Relaxed structures: R-3m CuAlO2(01-12) on F-43m GaAs(110)

4 cells of CuAlO2(01-12) on 3 of GaAs(110), with [2-1-10] along [001]; the film is strained by +1.9% and −0.3% in the plane and −0.5% along its normal. The learned potential PET-MAD placed the film on the substrate, for up to three pairs of terminations. DFT then relaxed up to 6 Å on each side of the interface, with the rest of the substrate held and the rest of the film rigid, and the same atoms of each slab alone.

The interface (32 Al, 36 As, 32 Cu, 36 Ga and 64 O atoms), relaxed in r2SCAN+rVV10:
200
Lattice="0 5.6497 0 -11.9848 0 0 0 0 56" pbc="T T F"
As -7.998 1.229 7.096
As -4.003 1.229 7.096
As -0.008 1.229 7.096
Ga -9.995 2.421 7.765
Ga -6 2.421 7.765
Ga -2.005 2.421 7.765
Ga -7.991 0.015 9.249
Ga -3.996 0.015 9.249
Ga -0.001 0.015 9.249
As -9.99 4.246 9.349
As -5.995 4.246 9.349
As -2 4.246 9.349
As -7.991 1.387 11.315
As -3.996 1.387 11.315
As -0.001 1.387 11.315
Ga -9.987 2.811 11.347
Ga -5.992 2.811 11.347
Ga -1.998 2.811 11.347
Ga -7.99 0 13.328
Ga -3.995 0 13.328
Ga 0 0 13.328
As -9.987 4.237 13.328
As -5.992 4.237 13.328
As -1.997 4.237 13.328
As -7.99 1.412 15.326
As -3.995 1.412 15.326
As 0 1.412 15.326
Ga -9.987 2.825 15.326
Ga -5.992 2.825 15.326
Ga -1.997 2.825 15.326
Ga -7.99 0 17.323
Ga -3.995 0 17.323
Ga 0 0 17.323
As -9.987 4.237 17.323
As -5.992 4.237 17.323
As -1.997 4.237 17.323
As -7.99 1.412 19.321
As -3.995 1.412 19.321
As 0 1.412 19.321
Ga -9.987 2.825 19.321
Ga -5.992 2.825 19.321
Ga -1.997 2.825 19.321
Ga -7.99 0 21.318
Ga -3.995 0 21.318
Ga 0 0 21.318
As -9.987 4.237 21.318
As -5.992 4.237 21.318
As -1.997 4.237 21.318
As -7.99 1.412 23.316
As -3.995 1.412 23.316
As 0 1.412 23.316
Ga -9.987 2.825 23.316
Ga -5.992 2.825 23.316
Ga -1.997 2.825 23.316
Ga -8.002 5.601 25.247
As -10.028 4.24 25.304
As -5.968 4.244 25.279
Ga -3.96 5.646 25.319
Ga -0.019 0.035 25.367
As -1.978 4.203 25.367
As -8.026 1.502 27.133
As -3.98 1.423 27.339
Ga -5.989 2.816 27.256
Ga -10.03 2.862 27.329
Ga -1.959 2.822 27.434
As -11.964 1.375 27.465
Ga -8.04 5.35 28.643
Ga -4.063 5.334 29.042
As -6.13 4.116 29.286
Ga -11.867 5.336 29.32
As -9.832 4.029 29.472
As -2.019 4.113 29.523
O -11.744 5.598 31.399
O -11.708 2.719 31.611
O -5.627 5.553 31.724
O -5.612 2.662 31.772
Cu -9.842 2.736 31.958
Cu -9.852 5.555 31.973
Cu -3.837 2.668 32.148
Al -6.673 4.098 32.119
Al -0.814 4.105 32.051
Cu -3.829 5.57 32.067
Al -6.672 1.29 32.217
Al -0.726 1.335 32.164
O -7.986 5.534 32.444
O -7.982 2.693 32.459
O -2.017 2.687 32.534
O -1.994 5.563 32.483
O -0.454 4.142 33.909
O -6.461 1.284 34.032
O -0.433 1.287 33.971
O -6.463 4.118 33.978
Cu -10.61 1.291 34.406
Al -7.651 2.709 34.396
Al -1.636 2.717 34.406
Cu -10.629 4.128 34.375
Cu -4.641 4.116 34.442
Al -7.649 5.521 34.4
Al -1.637 5.533 34.401
Cu -4.633 1.295 34.463
O -8.819 1.291 34.871
O -2.811 1.295 34.879
O -8.831 4.118 34.865
O -2.817 4.126 34.873
O -1.218 2.711 36.246
O -1.219 5.529 36.25
O -7.223 2.709 36.253
O -7.223 5.525 36.256
Al -8.395 1.295 36.739
Al -2.402 1.295 36.739
Cu -11.39 2.705 36.738
Cu -5.398 2.705 36.738
Al -8.395 4.12 36.739
Al -2.402 4.12 36.739
Cu -11.39 5.53 36.738
Cu -5.398 5.53 36.738
O -9.57 2.717 37.247
O -3.578 2.717 37.247
O -9.57 5.542 37.247
O -3.578 5.542 37.247
O -7.914 1.288 38.578
O -1.922 1.288 38.578
O -7.914 4.112 38.578
O -1.922 4.112 38.578
Cu -6.094 1.293 39.084
Cu -0.101 1.293 39.084
Al -9.091 2.707 39.085
Al -3.098 2.707 39.085
Cu -6.094 4.118 39.084
Cu -0.101 4.118 39.084
Al -9.091 5.532 39.085
Al -3.098 5.532 39.085
O -10.266 1.304 39.593
O -4.274 1.304 39.593
O -10.266 4.129 39.593
O -4.274 4.129 39.593
O -8.61 2.7 40.924
O -2.618 2.7 40.924
O -8.61 5.525 40.924
O -2.618 5.525 40.924
Al -9.787 1.295 41.431
Al -3.794 1.295 41.431
Cu -6.79 2.705 41.429
Cu -0.797 2.705 41.429
Al -9.787 4.12 41.431
Al -3.794 4.12 41.431
Cu -6.79 5.53 41.429
Cu -0.797 5.53 41.429
O -10.962 2.717 41.939
O -4.97 2.717 41.939
O -10.962 5.542 41.939
O -4.97 5.542 41.939
O -9.306 1.288 43.27
O -3.314 1.288 43.27
O -9.306 4.112 43.27
O -3.314 4.112 43.27
Cu -7.486 1.293 43.775
Cu -1.493 1.293 43.775
Al -10.483 2.707 43.776
Al -4.49 2.707 43.776
Cu -7.486 4.118 43.775
Cu -1.493 4.118 43.775
Al -10.483 5.532 43.776
Al -4.49 5.532 43.776
O -11.659 1.296 44.264
O -5.667 1.296 44.264
O -11.659 4.12 44.264
O -5.667 4.12 44.264
O -10.068 2.706 45.648
O -4.076 2.706 45.648
O -10.068 5.531 45.648
O -4.076 5.531 45.648
Al -11.241 1.295 46.122
Al -5.249 1.295 46.122
Cu -8.261 2.704 46.093
Cu -2.269 2.704 46.093
Al -11.241 4.12 46.122
Al -5.249 4.12 46.122
Cu -8.261 5.529 46.093
Cu -2.269 5.529 46.093
O -6.442 2.707 46.532
O -0.45 2.707 46.532
O -6.442 5.532 46.532
O -0.45 5.532 46.532
O -10.91 1.294 48.066
O -4.917 1.294 48.066
O -10.91 4.119 48.066
O -4.917 4.119 48.066
Cu -9.05 1.292 48.447
Cu -3.058 1.292 48.447
Al -6.234 2.709 48.369
Al -0.242 2.709 48.369
Cu -9.05 4.117 48.447
Cu -3.058 4.117 48.447
Al -6.234 5.533 48.369
Al -0.242 5.533 48.369
O -7.239 1.295 48.897
O -1.246 1.295 48.897
O -7.239 4.12 48.897
O -1.246 4.12 48.897

The strained slab of R-3m CuAlO2(01-12) alone (32 Al, 32 Cu and 64 O atoms), relaxed in r2SCAN+rVV10:
128
Lattice="0 5.6497 0 -11.9848 0 0 0 0 30.72" pbc="T T F"
O -11.662 2.706 6.726
O -5.67 2.706 6.726
O -11.662 5.531 6.726
O -5.67 5.531 6.726
Cu -9.855 2.706 7.191
Cu -3.862 2.706 7.191
Cu -9.855 5.531 7.191
Cu -3.862 5.531 7.191
Al -6.669 1.294 7.259
Al -0.677 1.294 7.259
Al -6.669 4.119 7.259
Al -0.677 4.119 7.259
O -7.992 2.706 7.558
O -1.999 2.706 7.558
O -7.992 5.531 7.558
O -2 5.531 7.558
O -6.46 1.294 9.086
O -0.467 1.294 9.086
O -6.46 4.119 9.086
O -0.467 4.119 9.086
Cu -10.635 1.294 9.535
Cu -4.643 1.294 9.534
Al -7.655 2.707 9.496
Al -1.663 2.707 9.496
Cu -10.635 4.119 9.534
Cu -4.642 4.119 9.535
Al -7.655 5.531 9.496
Al -1.663 5.532 9.496
O -8.825 1.295 9.971
O -2.832 1.295 9.971
O -8.825 4.12 9.971
O -2.832 4.12 9.971
O -7.23 2.706 11.351
O -1.238 2.706 11.351
O -7.23 5.531 11.351
O -1.238 5.531 11.351
Al -8.406 1.295 11.84
Al -2.414 1.295 11.84
Cu -11.402 2.706 11.839
Cu -5.409 2.706 11.839
Al -8.406 4.12 11.84
Al -2.414 4.12 11.84
Cu -11.402 5.53 11.839
Cu -5.409 5.53 11.839
O -9.582 2.717 12.348
O -3.59 2.717 12.348
O -9.582 5.542 12.348
O -3.59 5.542 12.348
O -7.926 1.288 13.68
O -1.934 1.288 13.68
O -7.926 4.113 13.68
O -1.934 4.113 13.68
Cu -6.105 1.293 14.185
Cu -0.113 1.293 14.185
Al -9.102 2.708 14.186
Al -3.11 2.708 14.186
Cu -6.105 4.118 14.185
Cu -0.113 4.118 14.185
Al -9.102 5.533 14.186
Al -3.11 5.533 14.186
O -10.278 1.305 14.694
O -4.286 1.305 14.694
O -10.278 4.13 14.694
O -4.286 4.13 14.694
O -8.622 2.7 16.025
O -2.63 2.7 16.025
O -8.622 5.525 16.025
O -2.63 5.525 16.025
Al -9.798 1.295 16.532
Al -3.806 1.295 16.532
Cu -6.801 2.706 16.53
Cu -0.809 2.706 16.53
Al -9.798 4.12 16.532
Al -3.806 4.12 16.532
Cu -6.801 5.53 16.53
Cu -0.809 5.53 16.53
O -10.974 2.717 17.04
O -4.982 2.717 17.04
O -10.974 5.542 17.04
O -4.982 5.542 17.04
O -9.318 1.288 18.371
O -3.326 1.288 18.371
O -9.318 4.113 18.371
O -3.326 4.113 18.371
Cu -7.497 1.293 18.876
Cu -1.505 1.293 18.876
Al -10.495 2.708 18.878
Al -4.502 2.708 18.878
Cu -7.497 4.118 18.876
Cu -1.505 4.118 18.876
Al -10.495 5.533 18.878
Al -4.502 5.533 18.878
O -11.671 1.296 19.365
O -5.678 1.296 19.365
O -11.671 4.121 19.365
O -5.678 4.121 19.365
O -10.08 2.707 20.749
O -4.088 2.707 20.749
O -10.08 5.532 20.749
O -4.088 5.532 20.749
Al -11.253 1.295 21.223
Al -5.261 1.295 21.223
Cu -8.273 2.704 21.194
Cu -2.28 2.704 21.194
Al -11.253 4.12 21.223
Al -5.261 4.12 21.223
Cu -8.273 5.529 21.194
Cu -2.28 5.529 21.194
O -6.454 2.707 21.633
O -0.462 2.707 21.633
O -6.454 5.532 21.633
O -0.462 5.532 21.633
O -10.921 1.295 23.167
O -4.929 1.295 23.167
O -10.921 4.12 23.167
O -4.929 4.12 23.167
Cu -9.062 1.292 23.548
Cu -3.07 1.292 23.548
Al -6.246 2.709 23.47
Al -0.254 2.709 23.47
Cu -9.062 4.117 23.548
Cu -3.07 4.117 23.548
Al -6.246 5.534 23.47
Al -0.254 5.534 23.47
O -7.251 1.296 23.998
O -1.258 1.296 23.998
O -7.251 4.121 23.998
O -1.258 4.121 23.998
